Relaxed structures from a DFT study of these cases:
- a Si dangling bond (backed by three O) with added H near the interface of SiO2 on Si(001)
- a Si dangling bond (backed by three O) near the interface of SiO2 on Si(001)

They can include metastable forms and reference structures, such as a clean host or a free molecule. Learned potentials proposed many of the starting structures, and made any amorphous part.

A periodic cell (H7O86Si166, net moment 1 μB), relaxed in HSE06:
259
Lattice="12.1738 0 0 0 12.1738 0 -0.3008 0.1299 29.8115" pbc="T T T"
O 0.968 8.333 0.042
O 5.981 6.084 0.14
Si 9.369 11.266 0.141
O 3.821 1.38 0.26
Si 2.462 8.958 0.428
O 10.432 10.118 0.522
Si 2.269 0.927 0.577
Si 5.3 1.919 0.729
Si 4.49 5.563 0.656
Si 7.467 6.628 0.704
Si 11.726 7.688 0.664
Si 7.128 10.574 0.664
Si 11.91 3.915 0.776
Si 9.564 3.299 0.936
O 9.868 0.332 1.031
Si 2.328 10.985 1.713
Si 3.522 7.347 1.845
Si 6.12 0.081 1.959
Si 1.12 2.438 1.982
Si 12.103 5.88 2.014
Si 7.209 8.598 1.964
Si 10.914 9.442 1.955
Si 4.825 3.743 2.087
Si 8.417 4.98 2.071
Si 9.661 1.406 2.249
Si 0.523 10.42 3.194
Si 4.178 11.563 3.173
Si 2.925 3.148 3.337
Si 1.77 6.648 3.282
Si 5.327 8.016 3.263
Si 6.643 4.291 3.433
Si 10.252 5.564 3.416
Si 9.044 9.098 3.359
Si 7.808 0.693 3.465
Si 11.586 1.784 3.474
Si 3.548 1.226 4.58
Si 1.13 8.553 4.566
Si 10.879 3.683 4.712
Si 2.368 4.923 4.742
Si 5.993 6.186 4.661
Si 4.754 9.808 4.652
Si 8.444 10.965 4.694
Si -0.047 12.112 4.747
Si 7.205 2.489 4.81
Si 9.655 7.351 4.787
Si 1.783 0.615 6.034
Si 5.331 1.839 6.038
Si 11.526 7.977 6.04
Si 2.932 9.161 5.993
Si 6.596 10.372 6.031
Si 9.066 3.079 6.095
Si 0.522 4.311 6.062
Si 4.203 5.535 6.057
Si 7.8 6.741 6.077
Si 10.262 11.561 6.068
Si 9.668 1.235 7.411
Si 1.142 2.46 7.38
Si 4.775 3.681 7.395
Si 8.428 4.908 7.426
Si -0.073 6.139 7.405
Si 3.567 7.358 7.394
Si 7.204 8.564 7.425
Si 10.879 9.76 7.435
Si 2.357 10.971 7.395
Si 5.984 12.2 7.392
Si 7.821 0.643 8.743
Si 2.955 3.083 8.749
Si 11.493 1.863 8.752
Si 6.599 4.276 8.767
Si 10.269 5.527 8.758
Si 1.752 6.73 8.759
Si 5.387 7.943 8.78
Si 9.041 9.148 8.784
Si 0.53 10.4 8.77
Si 4.171 11.578 8.758
Si -0.078 0.06 10.124
Si 3.558 1.251 10.099
Si 7.23 2.463 10.12
Si 10.895 3.697 10.113
Si 2.369 4.902 10.119
Si 5.984 6.095 10.139
Si 9.634 7.307 10.143
Si 1.12 8.553 10.099
Si 4.782 9.771 10.124
Si 8.432 11.002 10.107
Si 5.388 1.85 11.45
Si 2.944 9.141 11.446
Si 1.742 0.667 11.486
Si 9.059 3.106 11.469
Si 0.564 4.279 11.476
Si 4.166 5.497 11.523
Si 7.812 6.679 11.512
Si 11.475 7.93 11.461
Si 6.607 10.402 11.465
Si 10.255 11.632 11.46
Si 5.993 0.055 12.829
Si 9.675 1.302 12.824
Si -0.038 6.104 12.809
Si 7.183 8.552 12.784
Si 10.828 9.771 12.766
Si 2.327 10.965 12.767
Si 1.182 2.488 12.896
Si 4.801 3.641 12.852
Si 8.44 4.864 12.921
Si 3.527 7.349 12.853
Si 8.984 9.203 14.112
Si 0.496 10.326 14.087
Si 4.136 11.558 14.125
Si 7.823 0.755 14.161
Si 11.491 1.905 14.212
Si 10.351 5.511 14.183
Si 1.733 6.697 14.246
Si 5.369 7.982 14.159
Si 3.046 3.016 14.289
Si 6.572 4.226 14.281
Si 9.714 7.405 15.421
Si 8.366 11.07 15.429
Si -0.104 12.153 15.415
Si 5.971 6.168 15.484
Si 4.769 9.788 15.536
Si 3.586 1.101 15.623
Si 10.919 3.715 15.636
Si 2.498 4.897 15.601
Si 1.05 8.546 15.553
Si 7.141 2.394 15.751
Si 7.939 6.599 16.641
Si 10.278 11.432 16.715
Si 1.772 0.099 16.801
Si 2.832 9.354 16.811
Si 6.435 10.931 16.763
Si 8.881 3.562 16.884
Si 0.68 4.319 16.928
Si 11.247 8.456 16.871
Si 5.528 1.042 16.998
Si 4.303 5.575 17.01
O 8.288 5.073 17.114
O 10.732 9.95 17.236
O 2.324 10.82 17.311
O 0.397 5.766 17.614
H 4.792 4.348 17.706
H 10.036 0.135 17.891
O 7.846 7.636 17.897
O 3.081 8.421 18.147
O 1.264 0.757 18.2
O 1.051 3.335 18.176
O 6.874 10.161 18.156
O 9.211 3.116 18.425
O 11.337 7.835 18.377
Si 4.15 7.301 18.649
Si 11.698 6.343 18.841
Si 7.028 8.684 18.803
Si 1.582 2.085 19.043
O 10.361 5.468 18.989
O 5.543 8.072 18.957
Si 4.6 1.33 19.211
O 3.193 2.177 19.241
Si 9.659 4.151 19.597
O 4.314 12.015 19.824
O 3.724 6.721 20.129
O 5.624 2.112 20.194
O 0.394 6.337 20.18
O 7.833 8.836 20.191
H 11.837 10.361 20.2
O 0.776 1.977 20.442
O 10.753 3.408 20.483
O 8.402 4.643 20.453
H 2.127 11.003 20.623
O 6.078 5.738 20.809
O 10.582 0.876 21.149
O 7.994 1.466 21.105
H 2.402 7.954 21.075
O 8.711 11.15 21.146
Si 3.459 11.393 21.08
Si 11.53 2.198 21.181
Si 4.704 6.361 21.391
Si 6.542 2.024 21.52
Si 7.265 4.924 21.537
Si 8.117 9.699 21.529
Si 9.107 0.442 21.671
Si 0.532 6.957 21.66
O 1.705 8.057 21.729
O 4.21 10.11 21.713
O 6.71 3.518 22.111
O 11.321 7.66 22.07
O 3.345 0.359 22.226
O 5.041 7.701 22.212
O 4.005 5.236 22.31
O 6.721 9.803 22.318
O 9.191 9.025 22.506
O 0.793 5.697 22.638
Si 5.234 9.255 22.606
O 5.852 1.084 22.653
O 11.771 2.66 22.711
O 7.767 5.818 22.79
Si 4.33 1.145 23.228
O 3.894 2.692 23.187
O 9.968 4.576 23.215
Si 10.38 8.238 23.229
O 9.038 0.532 23.286
Si 3.877 4.242 23.579
Si 11.005 3.515 23.85
Si 8.951 5.645 23.877
O 9.723 7.039 24.103
Si 1.081 5.319 24.171
O 11.261 9.153 24.238
O 4.997 9.421 24.206
O 2.462 4.52 24.284
O 11.303 0.247 24.49
Si 9.853 0.94 24.61
O 4.238 0.465 24.702
O -0.081 4.329 24.722
O 5.044 4.531 24.668
O 10.107 2.526 24.753
O 1.144 6.672 25.032
O 1.696 12.001 24.988
O 4.802 7.059 25.17
O 8.403 5.112 25.291
Si 5.434 8.512 25.478
O 7.056 8.506 25.643
Si 0.222 12.157 25.634
Si 11.175 9.374 25.848
Si 3.084 12.284 25.782
O 9.07 0.459 25.915
Si 4.946 5.614 25.866
O 9.588 9.417 26.129
O -0.247 10.745 26.309
Si 1.125 7.375 26.482
O 2.261 8.524 26.52
O 0.319 1.306 26.605
O 11.871 8.132 26.637
Si 8.073 9.272 26.651
O 3.302 11.011 26.745
O 2.91 1.396 26.758
Si 7.755 5.077 26.762
O 3.685 5.221 26.775
O 6.282 5.731 26.751
O 7.47 10.764 26.84
O 4.81 8.99 26.896
O 7.468 3.56 27.219
Si 8.292 12.107 27.206
Si 3.314 9.487 27.274
Si 1.562 1.926 27.488
O 1.753 3.547 27.645
O 1.398 6.202 27.585
O 7.29 1.048 27.783
Si 2.486 5.003 27.822
O 8.723 5.891 27.779
O 8.166 8.482 28.054
Si 7.293 2.524 28.435
O 9.33 11.735 28.387
Si 8.736 7.161 28.816
O 1.283 1.217 28.918
O 3.006 9.393 28.861
H -0.168 4.279 29.177
H 6.039 10.489 29.236
O 5.9 2.598 29.272
O 3.171 5.175 29.282
O 8.558 2.822 29.387
O 10.261 7.431 29.356

A periodic cell (H7O86Si166, charge -1), relaxed in HSE06:
259
Lattice="12.1738 0 0 0 12.1738 0 -0.3008 0.1299 29.8115" pbc="T T T"
O 0.951 8.341 0.033
O 5.962 6.104 0.117
Si 9.357 11.275 0.122
O 3.828 1.411 0.214
Si 2.453 8.957 0.389
Si 2.279 0.948 0.539
O 10.422 10.127 0.495
Si 4.47 5.582 0.629
Si 7.117 10.586 0.642
Si 5.313 1.959 0.66
Si 11.907 3.936 0.747
Si 7.45 6.638 0.684
Si 11.717 7.695 0.658
Si 9.559 3.317 0.899
O 9.861 0.334 1.022
Si 2.332 11.001 1.667
Si 3.511 7.365 1.824
Si 6.118 0.116 1.911
Si 1.121 2.458 1.947
Si 7.197 8.611 1.942
Si 10.904 9.46 1.932
Si 4.824 3.76 2.048
Si 8.409 4.992 2.046
Si 12.099 5.889 2.005
Si 9.656 1.427 2.22
Si 4.176 11.591 3.132
Si 5.315 8.037 3.24
Si 0.521 10.444 3.156
Si 2.924 3.17 3.303
Si 1.764 6.668 3.264
Si 9.032 9.122 3.334
Si 7.797 0.722 3.431
Si 11.582 1.81 3.441
Si 6.633 4.31 3.406
Si 10.24 5.583 3.393
Si 3.54 1.248 4.547
Si 1.121 8.579 4.538
Si 5.982 6.207 4.635
Si 4.745 9.838 4.62
Si 10.87 3.704 4.686
Si 2.366 4.943 4.716
Si 8.431 10.992 4.663
Si 12.121 12.136 4.712
Si 7.193 2.511 4.784
Si 9.644 7.374 4.76
Si 1.774 0.64 6.003
Si 5.319 1.864 6.01
Si 0.516 4.335 6.033
Si 4.195 5.56 6.035
Si 11.515 8.004 6.011
Si 2.922 9.19 5.963
Si 6.583 10.401 6.003
Si 10.252 11.588 6.032
Si 9.055 3.104 6.066
Si 7.788 6.768 6.05
Si 5.971 0.053 7.366
Si 9.656 1.26 7.38
Si 1.135 2.484 7.35
Si 4.765 3.706 7.371
Si 8.417 4.935 7.398
Si 12.092 6.166 7.374
Si 3.556 7.388 7.367
Si 7.189 8.592 7.397
Si 10.864 9.79 7.403
Si 2.345 10.998 7.368
Si 7.807 0.675 8.714
Si 11.483 1.89 8.718
Si 2.943 3.109 8.724
Si 6.588 4.306 8.741
Si 10.259 5.556 8.727
Si 1.739 6.76 8.732
Si 0.513 10.43 8.739
Si 4.157 11.607 8.733
Si 5.373 7.975 8.756
Si 9.027 9.181 8.753
Si -0.095 0.09 10.094
Si 3.543 1.276 10.076
Si 7.217 2.494 10.095
Si 10.884 3.723 10.078
Si 2.356 4.93 10.092
Si 5.97 6.127 10.113
Si 9.621 7.34 10.109
Si 1.102 8.585 10.07
Si 4.77 9.804 10.104
Si 8.417 11.037 10.077
Si 5.372 1.883 11.424
Si 9.052 3.135 11.437
Si 0.547 4.307 11.447
Si 11.456 7.964 11.434
Si 2.924 9.179 11.417
Si 6.597 10.443 11.444
Si 10.237 11.668 11.43
Si 1.72 0.696 11.46
Si 4.15 5.53 11.497
Si 7.801 6.715 11.479
Si 10.81 9.812 12.738
Si 2.306 10.999 12.747
Si 5.982 0.098 12.814
Si 9.655 1.332 12.803
Si 4.775 3.669 12.827
Si -0.058 6.134 12.776
Si 3.507 7.388 12.819
Si 7.183 8.591 12.754
Si 1.154 2.514 12.87
Si 8.434 4.897 12.878
Si 5.356 8.032 14.108
Si 8.979 9.245 14.097
Si 0.472 10.359 14.067
Si 4.115 11.608 14.099
Si 7.812 0.796 14.159
Si 11.464 1.932 14.197
Si 6.569 4.252 14.225
Si 10.335 5.544 14.156
Si 1.708 6.734 14.21
Si 3.006 3.054 14.265
Si 5.961 6.198 15.39
Si 9.727 7.447 15.399
Si 8.346 11.105 15.428
Si -0.126 12.181 15.405
Si 1.026 8.576 15.526
Si 4.759 9.837 15.493
Si 3.553 1.146 15.606
Si 10.885 3.746 15.614
Si 2.46 4.94 15.57
Si 7.123 2.451 15.74
Si 7.909 6.669 16.557
Si 10.267 11.44 16.714
Si 1.751 0.124 16.798
Si 2.828 9.376 16.755
Si 6.396 10.995 16.751
Si 8.852 3.642 16.892
Si 0.636 4.352 16.906
Si 4.309 5.601 16.909
Si 11.254 8.46 16.904
Si 5.491 1.121 16.987
O 8.285 5.165 17.067
O 10.727 9.96 17.234
O 2.315 10.839 17.263
H 4.797 4.349 17.563
O 0.288 5.747 17.645
O 7.787 7.747 17.762
H 10.029 0.146 17.888
O 3.08 8.415 18.046
O 1.023 3.31 18.088
O 6.807 10.229 18.146
O 1.238 0.743 18.211
O 9.148 3.253 18.444
O 11.37 7.858 18.413
Si 4.141 7.28 18.566
Si 6.973 8.728 18.748
Si 11.708 6.367 18.939
O 5.504 8.1 18.894
Si 1.509 2.099 19.033
Si 4.55 1.406 19.213
O 10.329 5.57 19.179
O 3.114 2.204 19.269
Si 9.493 4.277 19.679
O 4.309 12.057 19.737
O 3.672 6.527 19.879
O 7.841 8.833 20.091
O 5.56 2.173 20.21
O 0.504 6.345 20.201
O 0.608 2.056 20.375
O 8.157 4.801 20.391
O 10.503 3.424 20.582
H 2.49 10.586 20.685
O 5.737 5.819 21.006
O 10.478 0.849 21.092
O 7.91 1.457 21.105
Si 3.703 11.308 21.062
Si 11.371 2.212 21.159
O 8.606 11.106 21.164
Si 6.491 2.095 21.538
Si 7.015 5.069 21.54
Si 4.127 6.473 21.481
Si 8.29 9.546 21.469
Si 9.012 0.407 21.644
Si 0.961 6.729 21.718
O 4.835 10.345 21.681
O 2.483 7.139 21.876
O 6.677 3.574 22.126
O 9.653 8.927 22.061
O 3.362 0.27 22.175
O -0.156 7.815 22.213
O 4.86 7.779 22.177
O 3.817 5.089 22.345
O 7.072 9.331 22.502
O 0.668 5.411 22.645
Si 5.454 9.181 22.611
O 5.809 1.141 22.669
O 11.651 2.589 22.707
O 7.723 5.909 22.761
Si 10.717 8.233 23.057
Si 4.283 1.089 23.22
O 9.88 4.525 23.158
H 2.226 9.269 23.188
O 8.983 0.471 23.262
O 3.738 2.592 23.267
H 2.047 9.938 23.463
Si 3.743 4.157 23.623
Si 10.887 3.47 23.831
Si 8.972 5.719 23.753
O 9.923 7.028 23.814
Si 0.977 5.174 24.203
O 11.255 9.24 24.216
O 5.138 9.431 24.199
O 2.362 4.406 24.435
O 11.259 0.261 24.484
Si 9.786 0.907 24.577
O 4.213 0.367 24.681
O 9.963 2.498 24.73
O 4.952 4.464 24.678
O -0.214 4.228 24.774
O 1.026 6.586 24.992
O 1.648 12.005 24.965
O 4.83 7.037 25.123
O 8.478 5.303 25.244
Si 5.464 8.482 25.461
Si 0.18 12.171 25.621
O 7.077 8.439 25.709
Si 4.934 5.592 25.827
Si 11.156 9.393 25.82
Si 3.048 12.239 25.754
O 9.026 0.396 25.883
O 9.574 9.417 26.131
O 11.892 10.765 26.317
Si 1.076 7.33 26.418
O 2.246 8.45 26.453
O 0.3 1.321 26.589
O 11.851 8.138 26.596
O 2.9 1.354 26.737
Si 7.791 5.12 26.684
O 6.283 5.682 26.7
Si 8.072 9.268 26.673
O 3.233 10.957 26.713
O 3.691 5.282 26.796
O 4.787 8.957 26.861
O 7.433 10.748 26.863
O 7.565 3.579 27.134
Si 3.28 9.427 27.213
Si 8.254 12.1 27.189
Si 1.56 1.923 27.453
O 1.775 3.538 27.623
O 1.351 6.179 27.551
O 7.275 1.074 27.744
Si 2.471 5.013 27.797
O 8.709 5.922 27.763
O 8.186 8.525 28.104
Si 7.311 2.565 28.362
O 9.301 11.758 28.374
Si 8.731 7.171 28.813
O 2.975 9.34 28.808
O 1.277 1.226 28.893
O 5.909 2.657 29.203
H -0.169 4.314 29.151
H 6.024 10.5 29.217
O 3.128 5.195 29.277
O 8.554 2.842 29.352
O 10.257 7.417 29.362

A periodic cell (H6O86Si166), relaxed in r2SCAN:
258
Lattice="12.1738 0 0 0 12.1738 0 -0.3008 0.1299 29.8115" pbc="T T T"
O 5.964 6.082 0.085
Si 9.354 11.26 0.097
O 3.804 1.4 0.196
Si 2.453 8.959 0.386
Si 2.254 0.933 0.524
O 10.414 10.101 0.464
Si 4.475 5.564 0.622
Si 11.721 7.687 0.621
Si 7.109 10.578 0.615
Si 5.282 1.933 0.685
Si 11.902 3.922 0.715
Si 7.452 6.63 0.656
Si 9.554 3.296 0.876
O 9.872 0.319 0.994
Si 2.318 10.992 1.665
Si 3.512 7.353 1.809
Si 6.108 0.092 1.911
Si 1.109 2.447 1.932
Si 7.197 8.601 1.918
Si 10.902 9.444 1.91
Si 8.407 4.979 2.019
Si 12.096 5.879 1.971
Si 4.814 3.749 2.055
Si 9.656 1.407 2.202
Si 4.167 11.573 3.133
Si 1.759 6.655 3.246
Si 5.319 8.024 3.227
Si 0.51 10.43 3.15
Si 2.912 3.154 3.3
Si 9.034 9.107 3.317
Si 7.799 0.703 3.42
Si 11.576 1.796 3.434
Si 6.636 4.299 3.395
Si 10.24 5.568 3.373
Si 3.539 1.235 4.549
Si 1.118 8.563 4.531
Si 5.986 6.194 4.629
Si 4.745 9.818 4.617
Si 10.869 3.693 4.68
Si 2.358 4.932 4.709
Si 9.645 7.358 4.747
Si 8.435 10.976 4.657
Si 12.12 12.124 4.709
Si 7.198 2.497 4.774
Si 1.773 0.625 6.006
Si 5.324 1.851 6.008
Si 0.513 4.322 6.034
Si 4.195 5.545 6.027
Si 7.793 6.752 6.047
Si 11.515 7.987 6.008
Si 2.923 9.172 5.962
Si 6.588 10.385 6
Si 10.255 11.573 6.034
Si 9.057 3.089 6.066
Si 5.978 0.038 7.368
Si 9.662 1.245 7.386
Si 1.136 2.471 7.357
Si 4.769 3.693 7.371
Si 8.421 4.92 7.402
Si 12.093 6.152 7.38
Si 3.56 7.371 7.368
Si 7.197 8.577 7.399
Si 10.871 9.773 7.407
Si 2.35 10.982 7.37
Si 7.814 0.657 8.723
Si 11.486 1.875 8.732
Si 2.948 3.096 8.73
Si 6.592 4.29 8.748
Si 10.262 5.54 8.738
Si 1.745 6.744 8.738
Si 0.522 10.412 8.747
Si 4.164 11.591 8.738
Si 5.381 7.957 8.758
Si 9.034 9.164 8.762
Si -0.084 0.071 10.107
Si 3.554 1.264 10.083
Si 7.225 2.477 10.105
Si 10.889 3.71 10.096
Si 2.365 4.917 10.104
Si 5.979 6.112 10.123
Si 9.629 7.324 10.125
Si 1.115 8.567 10.084
Si 4.777 9.785 10.11
Si 8.426 11.017 10.092
Si 5.383 1.865 11.439
Si 11.469 7.946 11.449
Si 2.94 9.156 11.436
Si 10.249 11.648 11.448
Si 1.737 0.68 11.472
Si 9.055 3.122 11.458
Si 0.557 4.297 11.463
Si 4.162 5.514 11.513
Si 7.806 6.699 11.5
Si 6.602 10.417 11.457
Si 5.988 0.072 12.825
Si 9.671 1.319 12.818
Si 4.8 3.656 12.845
Si -0.043 6.123 12.803
Si 3.524 7.366 12.849
Si 7.18 8.569 12.782
Si 10.821 9.788 12.76
Si 2.324 10.981 12.761
Si 1.177 2.504 12.883
Si 8.439 4.885 12.911
Si 8.982 9.219 14.116
Si 0.489 10.347 14.081
Si 4.131 11.572 14.127
Si 7.822 0.772 14.162
Si 11.488 1.928 14.208
Si 10.347 5.537 14.183
Si 1.726 6.715 14.245
Si 5.367 7.998 14.162
Si 3.04 3.032 14.279
Si 6.575 4.244 14.274
Si 9.712 7.427 15.438
Si 8.358 11.086 15.436
Si -0.109 12.176 15.412
Si 5.971 6.181 15.484
Si 1.041 8.569 15.55
Si 4.764 9.802 15.548
Si 3.58 1.123 15.623
Si 10.922 3.741 15.636
Si 2.498 4.911 15.597
Si 7.153 2.42 15.755
Si 7.932 6.617 16.653
Si 10.271 11.462 16.717
Si 1.765 0.124 16.804
Si 2.818 9.372 16.816
Si 6.429 10.949 16.779
Si 8.897 3.588 16.898
Si 0.681 4.35 16.933
Si 11.247 8.487 16.888
Si 5.532 1.073 16.991
Si 4.298 5.598 17.008
O 8.303 5.1 17.15
O 10.727 9.983 17.256
O 2.314 10.843 17.32
O 0.415 5.807 17.613
H 4.786 4.368 17.705
H 10.027 0.178 17.884
O 7.817 7.651 17.909
O 1.249 0.784 18.202
O 1.026 3.372 18.199
O 3.044 8.436 18.151
O 6.867 10.185 18.18
O 9.263 3.148 18.436
O 11.356 7.877 18.4
Si 4.113 7.313 18.656
Si 6.996 8.698 18.818
Si 11.749 6.39 18.862
Si 1.572 2.112 19.048
O 10.415 5.51 19.05
O 5.503 8.104 18.97
Si 4.601 1.372 19.189
O 3.184 2.206 19.236
Si 9.684 4.189 19.617
O 4.332 12.041 19.786
O 3.704 6.659 20.092
O 5.613 2.166 20.18
O 0.497 6.418 20.174
O 7.807 8.829 20.208
O 8.396 4.674 20.437
O 0.778 1.995 20.456
O 10.752 3.437 20.532
H 2.133 11.021 20.56
O 6.052 5.736 20.806
Si 3.46 11.417 21.027
O 10.582 0.883 21.135
O 7.989 1.481 21.053
O 8.709 11.155 21.122
Si 11.53 2.208 21.196
Si 4.667 6.373 21.37
Si 6.544 2.048 21.496
Si 7.256 4.947 21.525
Si 8.107 9.71 21.529
Si 9.096 0.456 21.636
Si 0.55 6.938 21.692
O 4.198 10.145 21.696
O 1.776 7.98 21.886
O 11.312 7.644 22.04
O 6.731 3.53 22.118
O 3.321 0.389 22.169
O 5.043 7.723 22.168
O 3.979 5.266 22.328
O 6.714 9.836 22.329
O 9.189 9.038 22.507
O 5.847 1.086 22.611
O 0.742 5.627 22.624
H 1.674 8.644 22.572
Si 5.222 9.272 22.575
O 11.771 2.641 22.737
O 7.769 5.854 22.769
Si 4.32 1.152 23.179
O 3.887 2.702 23.155
O 9.963 4.574 23.2
Si 10.38 8.233 23.208
O 9.002 0.554 23.252
Si 3.866 4.246 23.574
Si 10.988 3.51 23.858
Si 8.948 5.653 23.856
O 9.738 7.04 24.102
Si 1.059 5.293 24.167
O 11.3 9.146 24.198
O 4.951 9.427 24.177
O 2.446 4.504 24.296
O 11.271 0.234 24.448
O 4.224 0.453 24.646
Si 9.823 0.94 24.58
O -0.105 4.321 24.75
O 5.038 4.511 24.669
O 10.079 2.525 24.755
O 1.675 11.991 24.934
O 1.121 6.682 24.985
O 4.788 7.05 25.116
O 8.387 5.113 25.262
Si 5.417 8.505 25.43
O 7.044 8.496 25.576
Si 0.201 12.161 25.588
Si 3.07 12.278 25.727
Si 4.94 5.619 25.846
Si 11.167 9.379 25.812
O 9.036 0.444 25.877
O 9.571 9.43 26.051
O -0.257 10.75 26.281
Si 1.104 7.377 26.446
O 0.3 1.32 26.545
O 2.245 8.528 26.464
O 11.848 8.134 26.612
Si 8.059 9.264 26.589
O 2.894 1.395 26.7
Si 7.741 5.073 26.734
O 6.276 5.753 26.734
O 3.296 11.005 26.693
O 3.674 5.249 26.759
O 7.439 10.748 26.799
O 4.803 8.972 26.86
O 7.44 3.55 27.166
Si 3.307 9.482 27.228
Si 8.257 12.094 27.169
Si 1.547 1.929 27.436
O 1.742 3.549 27.597
O 1.372 6.205 27.55
O 7.251 1.033 27.748
Si 2.467 5.007 27.793
O 8.723 5.867 27.755
O 8.168 8.467 27.988
O 9.311 11.73 28.34
Si 7.27 2.517 28.389
Si 8.729 7.155 28.775
O 2.997 9.388 28.815
O 1.264 1.211 28.863
H -0.171 4.294 29.118
O 5.878 2.62 29.226
H 6.022 10.491 29.183
O 8.548 2.801 29.331
O 3.138 5.17 29.261
O 10.258 7.43 29.308
O 0.658 8.465 29.796
